Relaxed structures from a DFT study of interstitial C near the interface of SiO2 on the polar faces of 4H-SiC

They can include metastable forms and reference structures, such as a clean host or a free molecule. Learned potentials proposed many of the starting structures, and made any amorphous part.

A periodic cell (C92H8O63Si120, charge -1, net moment 1 μB), relaxed in r2SCAN:
283
Lattice="11.0972 0 0 -0.4268 11.089 0 -0.8096 0.6209 25.9901" pbc="T T T"
C 4.049 4.648 0.491
C 4.912 1.629 0.634
C 3.145 7.61 0.645
C 6.147 6.859 0.709
C 8.258 9.024 0.707
C 10.832 0.11 0.769
C 7.934 1.029 0.758
C 1.87 2.351 0.801
C 9.988 3.044 0.786
C 7.017 3.881 0.788
C 0.986 5.309 0.769
C 9.163 6.06 0.813
C 0.165 8.279 0.809
C 5.284 9.806 0.786
C 2.299 10.549 0.758
Si 3.543 2.877 1.19
Si 2.746 5.837 1.204
Si 5.715 5.118 1.289
Si 4.857 8.076 1.333
Si 1.877 8.817 1.347
Si 7.012 10.315 1.278
Si 4.009 11.041 1.35
Si 1.46 0.708 1.363
Si 6.565 2.168 1.35
Si 0.633 3.524 1.357
Si 8.726 4.305 1.393
Si -0.228 6.563 1.432
Si 7.84 7.317 1.358
Si 9.971 9.501 1.376
Si 9.619 1.359 1.496
C 6.58 2.145 3.242
C 3.623 2.898 3.172
C 5.718 5.107 3.2
C 2.75 5.835 3.152
C 7.862 7.314 3.242
C 4.864 8.065 3.223
C 1.89 8.794 3.239
C 7.018 10.304 3.2
C 4.02 11.03 3.238
C 1.451 0.64 3.277
C 9.59 1.381 3.336
C 0.597 3.603 3.276
C 8.723 4.351 3.269
C -0.239 6.565 3.292
C 9.986 9.513 3.264
Si 3.165 1.179 3.844
Si 5.293 3.381 3.843
Si 2.329 4.107 3.815
Si 4.439 6.331 3.83
Si 1.485 7.06 3.849
Si 6.577 8.565 3.837
Si 6.153 0.424 3.857
Si 0.207 1.886 3.916
Si 8.287 2.625 3.886
Si 10.437 4.832 3.891
Si 7.426 5.586 3.852
Si 9.571 7.797 3.887
Si 3.591 9.302 3.86
Si 0.607 10.02 3.884
Si 8.715 10.745 3.896
C 2.333 4.116 5.742
C 4.447 6.337 5.74
C 6.579 8.559 5.742
C 6.159 0.411 5.758
C 3.175 1.165 5.763
C 0.19 1.887 5.802
C 8.288 2.625 5.775
C 5.308 3.377 5.755
C 10.431 4.845 5.78
C 7.433 5.59 5.752
C 1.483 7.064 5.754
C 9.574 7.801 5.776
C 3.597 9.297 5.763
C 0.61 10.015 5.787
C 8.714 10.747 5.784
Si 1.472 0.66 6.399
Si 9.572 1.389 6.385
Si 6.577 2.133 6.377
Si 3.604 2.885 6.382
Si 0.63 3.62 6.377
Si 8.719 4.355 6.373
Si 5.723 5.104 6.364
Si 2.753 5.834 6.38
Si -0.227 6.571 6.372
Si 7.855 7.321 6.363
Si 4.875 8.061 6.371
Si 1.896 8.789 6.389
Si 10.001 9.524 6.401
Si 7.005 10.273 6.394
Si 4.025 11.021 6.387
C 7.855 7.328 8.246
C 1.473 0.665 8.299
C 9.57 1.387 8.265
C 6.576 2.122 8.268
C 3.607 2.881 8.291
C 0.637 3.623 8.265
C 8.723 4.353 8.258
C 5.721 5.108 8.254
C 2.753 5.838 8.287
C -0.22 6.579 8.255
C 4.88 8.061 8.273
C 1.901 8.792 8.287
C 10.003 9.531 8.292
C 7.007 10.276 8.294
C 4.028 11.016 8.292
Si 6.986 3.854 8.843
Si 9.156 6.11 8.832
Si 7.868 0.914 8.919
Si 4.877 1.647 8.939
Si 1.903 2.396 8.925
Si 10.033 3.102 8.853
Si 4.028 4.604 8.918
Si 1.046 5.342 8.912
Si 6.157 6.828 8.893
Si 3.182 7.563 8.918
Si 0.192 8.297 8.906
Si 8.29 9.042 8.908
Si 5.302 9.781 8.924
Si 2.325 10.519 8.918
Si -0.67 11.262 8.911
C 10.045 3.092 10.719
C 6.98 3.845 10.699
C 9.157 6.117 10.686
C 7.874 0.919 10.836
C 1.903 2.406 10.837
C 4.034 4.606 10.83
C 1.046 5.34 10.827
C 6.161 6.828 10.796
C 3.189 7.567 10.828
C 0.19 8.293 10.802
C 8.291 9.042 10.808
C 5.305 9.782 10.834
C 2.323 10.522 10.813
C -0.672 11.271 10.81
C 4.877 1.647 10.874
Si 8.727 4.351 11.111
Si 1.468 0.672 11.417
Si 5.766 5.09 11.397
Si -0.262 6.559 11.405
Si 7.877 7.297 11.398
Si 1.893 8.797 11.427
Si 10.01 9.54 11.406
Si 7.017 10.276 11.447
Si 9.583 1.423 11.459
Si 6.601 2.161 11.458
Si 3.599 2.897 11.5
Si 0.599 3.618 11.458
Si 2.761 5.843 11.453
Si 4.897 8.059 11.469
Si 4.018 10.996 11.485
C 8.736 4.336 12.838
C 1.474 0.674 13.279
C 5.813 5.078 13.281
C -0.288 6.532 13.312
C 7.898 7.269 13.3
C 1.877 8.795 13.307
C 10.014 9.556 13.281
C 7.02 10.276 13.338
C 9.582 1.451 13.445
C 6.617 2.174 13.398
C 0.563 3.622 13.415
C 2.783 5.86 13.358
C 4.916 8.055 13.417
C 4.018 10.979 13.412
C 3.583 2.916 13.465
Si 7.634 5.436 13.812
Si 8.353 2.877 13.896
Si 10.194 4.79 13.863
Si 4.552 6.299 13.928
Si 1.42 7.069 13.903
Si 9.593 7.813 13.863
Si 0.616 10.043 13.9
Si 8.727 10.776 13.942
Si 6.169 0.423 13.971
Si 3.161 1.145 13.973
Si 0.225 1.872 14.004
Si 5.344 3.411 13.973
Si 2.252 4.192 14.024
Si 6.659 8.525 13.976
Si 3.555 9.217 14.045
C 8.718 4.405 15.163
H 1.263 7.14 15.35
O 9.535 7.946 15.498
O 0.67 10.21 15.55
O 6.072 0.412 15.589
O 2.957 1.026 15.608
O 5.501 3.628 15.609
O 2.019 4.487 15.635
O 4.788 6.172 15.562
O 6.984 8.564 15.613
O 8.731 10.521 15.578
O 0.431 1.659 15.67
O 3.333 8.953 15.669
Si 8.483 9.01 16.145
Si 1.532 0.543 16.238
H 8.699 4.446 16.249
Si 5.187 4.924 16.53
Si 6.235 0.734 17.147
H 10.406 1.738 17.101
Si 2.4 5.146 17.065
O 2.438 6.762 17.099
Si 3.083 8.255 17.128
O 7.458 1.774 17.316
O 3.877 4.597 17.422
O 4.897 1.449 17.728
O 6.284 5.294 17.653
O 8.751 8.967 17.714
O 4.542 8.182 17.81
O 1.22 11.5 17.84
O 6.088 10.4 17.884
O 10.017 1.51 17.958
O 2.096 9.11 18.087
O 1.453 4.544 18.223
Si 8.614 2.15 18.384
O 8.739 3.775 18.486
O 8.957 6.486 18.686
Si 5.581 9.067 18.663
Si 8.397 7.989 18.948
Si 1.484 10.331 18.964
Si 4.571 2.216 19.121
O 6.784 8.064 19.065
O 3.007 2.599 19.215
Si 5.905 5.042 19.253
O 5.501 3.487 19.388
Si 1.886 3.7 19.547
Si 8.728 5.072 19.46
H 4.867 5.94 19.742
O 0.078 10.014 19.684
O 8.165 1.479 19.788
O 4.86 9.563 20.007
O 0.557 2.966 20.107
O 7.259 5.214 20.127
O 2.518 10.686 20.18
O 4.982 1.175 20.274
O 9.062 8.579 20.28
O 9.85 4.856 20.596
O 2.445 4.738 20.681
Si 4.07 10.786 20.692
Si -1.003 9.688 20.845
Si -0.455 3.586 21.22
Si 8.686 1.184 21.289
O 9.243 10.984 21.304
O 9.593 2.474 21.701
O 0.993 6.721 21.688
Si 1.748 5.326 22.026
O -0.256 9.023 22.116
O 7.368 0.976 22.221
O 4.533 10.722 22.239
O 0.548 4.207 22.36
Si 0.141 7.6 22.759
O 9.882 6.765 23.141
Si 5.632 11.588 23.09
O 2.789 5.636 23.211
O 5.246 1.672 23.808
H 0.605 4.279 24.089
O 8.684 4.435 24.06
O 1.109 7.803 24.051
O 3.952 3.699 24.204
O 2.67 1.484 24.301
O 9.706 2.041 24.299
O 5.121 5.968 24.335
O 3.894 8.131 24.291
O 6.627 8.289 24.268
O 2.283 10.04 24.323
O 8.685 10.393 24.339
O 6.146 10.702 24.323
O -0.03 11.263 24.324
Si 9.453 5.86 24.431
Si 3.658 5.215 24.55
Si 4.046 2.21 24.744
O 0.923 4.898 24.767
Si 5.308 7.503 24.835
Si 2.39 8.503 24.784
Si 7.291 9.695 24.847
Si 1.47 11.3 24.908
Si 9.613 11.651 24.902
Si 8.741 3.119 25.054
O 7.409 2.122 25.347
O 8.453 6.766 25.342
C -0.103 5.572 25.359
H 6.237 4.492 25.683
H -0.665 8.858 25.703
H 4.442 10.433 25.683

A periodic cell (C92H8O63Si120, charge -2), relaxed in r2SCAN:
283
Lattice="11.0972 0 0 -0.4268 11.089 0 -0.8096 0.6209 25.9901" pbc="T T T"
C 0.737 5.302 0.192
Si 2.64 5.751 0.289
C 3.18 7.651 0.476
C 7.985 1.056 0.749
C 4.939 1.639 0.696
C 6.168 6.84 0.668
C 8.286 9.049 0.703
C 10.878 0.114 0.782
C 1.924 2.389 0.802
C 10.053 3.058 0.836
C 7.017 3.907 0.803
C 9.161 6.071 0.816
C 0.198 8.291 0.778
C 5.32 9.799 0.814
C 2.336 10.575 0.769
C 3.974 4.659 1.107
Si 0.732 3.728 1.316
Si -0.187 6.543 1.316
Si 7.854 7.32 1.335
Si 4.861 8.037 1.298
Si 1.928 8.792 1.29
Si 7.045 10.329 1.289
Si 1.484 0.68 1.403
Si 6.604 2.186 1.355
Si 3.634 2.904 1.393
Si 8.744 4.313 1.406
Si 5.71 5.13 1.384
Si 10.005 9.498 1.373
Si 4.054 11.039 1.376
Si 9.661 1.381 1.511
C 2.748 5.134 2.007
C -0.164 6.536 3.22
C 7.906 7.307 3.231
C 4.912 8.039 3.21
C 1.936 8.78 3.205
C 7.061 10.302 3.209
C 1.492 0.654 3.285
C 9.624 1.369 3.347
C 6.622 2.138 3.255
C 3.656 2.809 3.294
C 0.622 3.612 3.25
C 8.76 4.343 3.286
C 5.795 5.109 3.287
C 10.027 9.504 3.256
C 4.06 11.004 3.264
C 2.847 5.829 3.369
Si 2.368 4.099 3.773
Si 9.629 7.772 3.845
Si 6.618 8.555 3.823
Si 6.192 0.415 3.867
Si 3.212 1.134 3.908
Si 0.232 1.904 3.905
Si 8.325 2.62 3.896
Si 5.334 3.368 3.881
Si 10.483 4.825 3.877
Si 7.482 5.582 3.881
Si 4.515 6.328 3.905
Si 1.544 7.043 3.85
Si 3.637 9.268 3.851
Si 0.652 10.004 3.861
Si 8.755 10.734 3.897
C 6.615 8.546 5.741
C 6.192 0.397 5.771
C 3.206 1.125 5.806
C 0.223 1.875 5.799
C 8.321 2.612 5.787
C 5.341 3.361 5.788
C 2.357 4.068 5.777
C 10.473 4.832 5.776
C 7.482 5.58 5.779
C 4.501 6.33 5.798
C 1.512 7.054 5.761
C 9.616 7.781 5.753
C 3.634 9.27 5.766
C 0.647 10.001 5.772
C 8.749 10.732 5.787
Si 1.499 0.641 6.402
Si 9.605 1.375 6.381
Si 6.609 2.119 6.389
Si 3.625 2.864 6.397
Si 0.671 3.603 6.383
Si 8.762 4.344 6.376
Si 5.767 5.091 6.384
Si 2.783 5.798 6.368
Si -0.19 6.557 6.365
Si 7.896 7.31 6.359
Si 4.915 8.047 6.388
Si 1.93 8.77 6.384
Si 10.037 9.504 6.383
Si 7.039 10.256 6.393
Si 4.06 10.991 6.399
C 7.884 7.317 8.249
C 1.492 0.646 8.303
C 9.595 1.369 8.267
C 6.604 2.105 8.281
C 3.637 2.858 8.309
C 0.652 3.605 8.276
C 8.75 4.336 8.266
C 5.753 5.091 8.273
C 2.777 5.822 8.29
C -0.198 6.564 8.254
C 4.911 8.052 8.289
C 1.925 8.78 8.287
C 10.03 9.513 8.284
C 7.034 10.26 8.299
C 4.057 10.995 8.305
Si 9.18 6.095 8.831
Si 7.893 0.897 8.92
Si 4.903 1.627 8.945
Si 1.925 2.38 8.921
Si 10.053 3.085 8.854
Si 7.012 3.836 8.851
Si 4.052 4.587 8.916
Si 1.068 5.326 8.903
Si 6.184 6.814 8.897
Si 3.207 7.548 8.909
Si 0.216 8.281 8.899
Si 8.316 9.027 8.906
Si 5.329 9.766 8.934
Si 2.349 10.503 8.917
Si -0.648 11.244 8.907
C 10.053 3.073 10.72
C 6.995 3.828 10.708
C 9.17 6.101 10.688
C 7.889 0.903 10.841
C 1.918 2.388 10.833
C 4.052 4.59 10.829
C 1.059 5.326 10.819
C 6.178 6.814 10.805
C 3.205 7.559 10.819
C 0.204 8.278 10.8
C 8.307 9.028 10.811
C 5.322 9.767 10.846
C 2.339 10.508 10.815
C -0.659 11.254 10.809
C 4.897 1.625 10.881
Si 8.741 4.335 11.112
Si 1.482 0.657 11.411
Si 0.608 3.6 11.438
Si 5.78 5.075 11.4
Si 2.776 5.834 11.426
Si -0.249 6.543 11.398
Si 7.892 7.282 11.4
Si 1.907 8.784 11.42
Si 10.023 9.524 11.404
Si 9.596 1.406 11.456
Si 6.616 2.144 11.463
Si 3.616 2.876 11.486
Si 4.908 8.045 11.47
Si 7.031 10.262 11.451
Si 4.032 10.978 11.492
C 8.741 4.323 12.84
C 1.479 0.658 13.273
C 5.819 5.066 13.292
C 2.793 5.851 13.313
C -0.283 6.517 13.309
C 7.904 7.255 13.304
C 1.88 8.78 13.301
C 10.019 9.54 13.28
C 7.022 10.264 13.345
C 9.587 1.435 13.441
C 6.623 2.162 13.408
C 3.592 2.894 13.443
C 0.566 3.602 13.381
C 4.915 8.04 13.426
C 4.02 10.96 13.426
Si 7.642 5.421 13.817
Si 8.362 2.862 13.896
Si 2.263 4.176 13.942
Si 10.206 4.773 13.853
Si 4.545 6.282 13.923
Si 1.43 7.049 13.88
Si 9.599 7.799 13.867
Si 0.618 10.028 13.893
Si 8.732 10.763 13.939
Si 6.17 0.412 13.982
Si 3.16 1.13 13.97
Si 0.229 1.859 13.988
Si 5.343 3.399 13.974
Si 6.658 8.511 13.972
Si 3.548 9.195 14.059
C 8.735 4.387 15.165
H 1.285 7.115 15.326
O 2.03 4.502 15.522
O 9.529 7.938 15.503
O 0.661 10.198 15.543
O 6.063 0.424 15.602
O 2.941 1.016 15.606
O 5.455 3.617 15.615
O 4.721 6.15 15.565
O 6.971 8.553 15.61
O 8.729 10.509 15.575
O 0.418 1.651 15.656
O 3.285 8.908 15.682
Si 8.467 9 16.138
Si 1.511 0.534 16.23
H 8.722 4.429 16.251
Si 5.096 4.9 16.539
Si 2.298 5.104 16.983
H 10.319 1.746 17.05
O 2.334 6.719 17.127
Si 2.98 8.222 17.142
Si 6.149 0.767 17.163
O 7.372 1.797 17.376
O 3.767 4.569 17.407
O 4.802 1.513 17.685
O 6.176 5.274 17.675
O 8.69 8.97 17.71
O 1.176 11.485 17.834
O 9.941 1.528 17.914
O 1.221 4.327 17.9
O 4.421 8.181 17.861
O 5.946 10.427 17.909
O 1.975 9.079 18.085
Si 8.563 2.183 18.4
O 8.691 3.808 18.496
O 8.853 6.513 18.728
Si 5.467 9.084 18.688
Si 8.29 8.02 18.95
O 6.679 8.075 19.034
Si 1.399 10.315 18.971
Si 4.412 2.243 19.084
O 2.831 2.568 19.159
Si 1.635 3.64 19.312
Si 5.786 5.054 19.276
O 5.304 3.525 19.424
Si 8.634 5.091 19.49
O -0.025 10.041 19.673
O 8.153 1.539 19.823
H 4.784 5.998 19.754
O 0.357 2.957 20.024
O 7.153 5.186 20.138
O 4.793 9.574 20.061
O 4.849 1.189 20.212
O 2.106 4.917 20.18
O 2.437 10.648 20.194
O 8.901 8.67 20.272
O 9.753 4.907 20.634
Si 3.992 10.813 20.711
Si 9.984 9.725 20.84
Si -0.509 3.644 21.237
Si 8.643 1.258 21.339
O 9.186 11.042 21.342
Si 1.75 5.347 21.695
O 1.112 6.831 21.69
O 9.548 2.542 21.773
O -0.395 8.986 22.064
O 7.303 1.091 22.246
O 0.613 4.278 22.243
O 4.49 10.845 22.246
O 3.187 5.289 22.406
Si 0.275 7.705 22.775
Si 6.002 0.607 23.136
O -0.839 6.755 23.453
O 5.17 1.79 23.849
O 1.275 8.294 23.863
Si 3.637 5.397 23.96
O 5.107 6.11 24.094
O 9.126 4.469 24.17
O 4.078 8.379 24.196
O 9.841 2.041 24.342
O 6.721 8.341 24.266
O 2.576 10.344 24.335
O 8.707 10.442 24.328
O 6.145 10.771 24.319
O 0.046 11.22 24.348
O 2.566 1.737 24.399
O 3.918 3.924 24.483
O 2.363 6.112 24.644
Si 9.777 5.893 24.746
Si 2.583 8.756 24.691
Si 4.007 2.374 24.829
Si 5.368 7.564 24.78
Si 7.306 9.764 24.844
Si 1.543 11.415 24.926
Si 9.683 11.638 24.915
Si 8.896 3.14 25.103
O 7.515 2.152 25.333
O 8.445 6.666 25.345
H 1.13 2.993 25.697
H 6.216 4.545 25.697
H -0.628 8.902 25.67
H 4.482 10.465 25.714

A periodic cell (C92H8O63Si120, charge -2), relaxed in r2SCAN:
283
Lattice="11.0972 0 0 -0.4268 11.089 0 -0.8096 0.6209 25.9901" pbc="T T T"
C 4.052 4.6 0.607
C 7.967 1.013 0.742
C 4.917 1.613 0.655
C 1.071 5.232 0.737
C 6.155 6.826 0.725
C 3.163 7.58 0.662
C 8.271 8.996 0.694
C 10.853 0.07 0.77
C 1.907 2.318 0.828
C 10.045 3.016 0.784
C 7.043 3.858 0.777
C 9.229 6.02 0.78
C 0.194 8.245 0.815
C 5.306 9.785 0.8
C 2.314 10.522 0.789
Si 3.573 2.869 1.238
Si 2.787 5.794 1.248
Si 6.584 2.148 1.328
Si 5.716 5.077 1.283
Si 7.867 7.273 1.315
Si 4.878 8.048 1.339
Si 7.036 10.292 1.27
Si 1.481 0.679 1.371
Si 0.684 3.502 1.384
Si 8.759 4.275 1.36
Si -0.164 6.505 1.389
Si 1.901 8.787 1.36
Si 9.99 9.46 1.369
Si 4.029 11.023 1.356
Si 9.65 1.332 1.485
C 6.602 2.121 3.235
C 3.638 2.867 3.214
C 5.747 5.08 3.215
C 2.772 5.822 3.194
C 7.894 7.281 3.219
C 4.887 8.042 3.233
C 7.043 10.282 3.197
C 1.468 0.616 3.291
C 9.614 1.357 3.332
C 0.624 3.582 3.291
C 8.75 4.327 3.252
C -0.198 6.532 3.274
C 1.912 8.771 3.256
C 10.006 9.485 3.262
C 4.04 11.008 3.251
Si 5.317 3.359 3.846
Si 2.354 4.089 3.835
Si 7.449 5.559 3.839
Si 4.468 6.307 3.837
Si 6.606 8.536 3.821
Si 6.175 0.403 3.852
Si 3.184 1.154 3.857
Si 0.227 1.864 3.916
Si 8.308 2.604 3.872
Si 10.46 4.811 3.882
Si 1.508 7.038 3.862
Si 9.6 7.762 3.864
Si 3.614 9.279 3.864
Si 0.625 9.995 3.883
Si 8.738 10.721 3.888
C 7.455 5.57 5.749
C 6.602 8.538 5.736
C 6.178 0.392 5.759
C 3.191 1.142 5.777
C 0.207 1.869 5.806
C 8.306 2.607 5.77
C 5.329 3.355 5.764
C 2.351 4.098 5.759
C 10.448 4.827 5.778
C 4.469 6.318 5.751
C 1.498 7.048 5.767
C 9.594 7.778 5.766
C 3.615 9.277 5.771
C 0.625 9.996 5.791
C 8.733 10.728 5.781
Si 1.487 0.64 6.399
Si 9.587 1.371 6.378
Si 6.596 2.114 6.373
Si 3.623 2.865 6.384
Si 0.645 3.603 6.377
Si 8.736 4.337 6.366
Si 5.744 5.085 6.361
Si 2.771 5.818 6.383
Si -0.211 6.553 6.369
Si 7.876 7.3 6.353
Si 4.896 8.042 6.368
Si 1.912 8.771 6.39
Si 10.017 9.502 6.392
Si 7.024 10.252 6.386
Si 4.043 11.001 6.387
C 7.868 7.313 8.243
C 1.483 0.649 8.301
C 9.581 1.371 8.263
C 6.59 2.106 8.268
C 3.621 2.865 8.295
C 0.647 3.608 8.267
C 8.735 4.337 8.256
C 5.736 5.093 8.255
C 2.766 5.824 8.291
C -0.21 6.563 8.256
C 4.895 8.047 8.274
C 1.913 8.779 8.29
C 10.014 9.514 8.289
C 7.02 10.259 8.291
C 4.042 11 8.295
Si 10.042 3.087 8.848
Si 6.998 3.838 8.84
Si 9.166 6.095 8.828
Si 7.879 0.898 8.915
Si 4.89 1.632 8.937
Si 1.915 2.382 8.92
Si 4.041 4.59 8.915
Si 1.056 5.329 8.907
Si 6.17 6.813 8.889
Si 3.195 7.55 8.914
Si 0.202 8.283 8.902
Si 8.301 9.026 8.903
Si 5.315 9.766 8.922
Si 2.337 10.505 8.917
Si -0.66 11.246 8.906
C 10.049 3.08 10.715
C 6.986 3.834 10.698
C 9.162 6.106 10.684
C 7.879 0.908 10.834
C 1.91 2.395 10.832
C 4.042 4.596 10.827
C 1.052 5.33 10.822
C 6.168 6.817 10.796
C 3.196 7.559 10.824
C 0.195 8.282 10.8
C 8.297 9.031 10.807
C 5.312 9.771 10.834
C 2.33 10.512 10.812
C -0.667 11.259 10.806
C 4.885 1.634 10.874
Si 8.733 4.34 11.108
Si 1.474 0.662 11.41
Si 0.603 3.607 11.447
Si 5.773 5.08 11.395
Si 2.767 5.835 11.441
Si -0.257 6.548 11.401
Si 7.883 7.286 11.396
Si 1.899 8.788 11.423
Si 10.014 9.529 11.403
Si 7.021 10.267 11.446
Si 9.588 1.412 11.453
Si 6.607 2.151 11.457
Si 3.606 2.886 11.493
Si 4.902 8.05 11.467
Si 4.024 10.985 11.485
C 8.737 4.329 12.835
C 1.475 0.667 13.271
C 5.814 5.073 13.282
C 2.785 5.856 13.337
C -0.288 6.525 13.31
C 7.899 7.262 13.299
C 1.876 8.789 13.302
C 10.014 9.548 13.277
C 7.018 10.271 13.338
C 9.583 1.443 13.436
C 6.617 2.17 13.399
C 0.562 3.613 13.395
C 4.914 8.049 13.416
C 4.019 10.971 13.415
C 3.585 2.909 13.454
Si 7.636 5.428 13.811
Si 8.355 2.87 13.892
Si 10.197 4.781 13.856
Si 4.548 6.293 13.923
Si 1.422 7.061 13.892
Si 9.593 7.807 13.865
Si 0.615 10.038 13.894
Si 8.727 10.771 13.936
Si 6.168 0.421 13.978
Si 3.16 1.14 13.966
Si 0.224 1.867 13.992
Si 5.342 3.408 13.974
Si 2.252 4.187 13.993
Si 6.656 8.519 13.971
Si 3.55 9.209 14.049
C 8.723 4.396 15.16
H 1.268 7.132 15.338
O 9.525 7.947 15.5
O 0.663 10.214 15.542
O 6.067 0.431 15.596
O 2.948 1.027 15.598
O 5.48 3.633 15.61
O 2.005 4.502 15.587
O 4.76 6.169 15.557
O 6.973 8.564 15.607
O 8.726 10.52 15.57
O 0.421 1.663 15.656
O 3.309 8.941 15.671
Si 8.468 9.012 16.142
Si 1.52 0.551 16.228
H 8.707 4.437 16.246
Si 5.143 4.923 16.535
Si 2.344 5.139 17.035
H 10.36 1.769 17.113
O 2.394 6.757 17.105
Si 3.029 8.258 17.137
Si 6.186 0.774 17.159
O 7.412 1.806 17.345
O 3.82 4.591 17.404
O 4.84 1.505 17.699
O 6.227 5.305 17.663
O 8.709 8.988 17.71
O 1.631 0.43 17.827
O 4.478 8.21 17.838
O 6.009 10.437 17.902
O 9.963 1.535 17.963
O 1.337 4.477 18.098
O 2.026 9.117 18.075
Si 8.573 2.199 18.406
O 8.706 3.825 18.478
O 8.895 6.531 18.708
Si 5.514 9.102 18.688
Si 8.335 8.033 18.958
Si 1.432 10.348 18.959
Si 4.48 2.253 19.1
O 6.723 8.098 19.058
O 2.912 2.612 19.185
Si 5.84 5.067 19.268
O 5.407 3.522 19.394
Si 1.768 3.716 19.48
Si 8.678 5.109 19.476
O -0.001 10.073 19.636
H 4.815 5.986 19.743
O 8.124 1.563 19.82
O 4.813 9.593 20.043
O 0.459 2.993 20.097
O 7.202 5.223 20.131
O 4.906 1.199 20.232
O 2.462 10.686 20.182
O 8.972 8.67 20.277
O 2.296 4.849 20.493
O 9.8 4.915 20.605
Si 4.013 10.825 20.706
Si 10.03 9.766 20.822
Si 8.649 1.276 21.326
Si -0.474 3.669 21.258
O 9.203 11.07 21.303
O 9.551 2.565 21.74
O 1.063 6.848 21.679
Si 1.776 5.4 21.952
O -0.297 9.094 22.055
O 4.481 10.821 22.249
O 7.325 1.059 22.253
O 0.551 4.319 22.338
Si 0.182 7.706 22.725
O 3.089 5.588 22.829
Si 6.019 0.562 23.128
O 9.972 6.813 23.127
O 5.217 1.736 23.873
O 1.043 8.097 24.031
O 8.885 4.418 24.079
O 2.613 1.478 24.318
O 9.768 1.972 24.293
O 3.664 3.717 24.272
O 3.89 8.146 24.276
O 6.61 8.21 24.314
O 8.665 10.351 24.327
O 6.125 10.667 24.283
Si 9.726 5.825 24.392
O 2.438 10.1 24.417
O -0.013 11.133 24.358
Si 3.272 5.259 24.506
O 1.523 5.683 24.515
O 4.905 5.907 24.452
Si 3.958 2.257 24.765
Si 5.247 7.424 24.847
Si 2.407 8.535 24.798
Si 7.262 9.65 24.828
Si 1.485 11.275 24.941
Si 9.63 11.577 24.899
Si 8.838 3.086 25.044
H 0.281 4.297 25.216
C 0.307 5.4 25.214
O 7.481 2.099 25.332
O 8.709 6.716 25.334
H 6.217 4.484 25.67
H -0.614 8.841 25.709
H 4.45 10.413 25.698
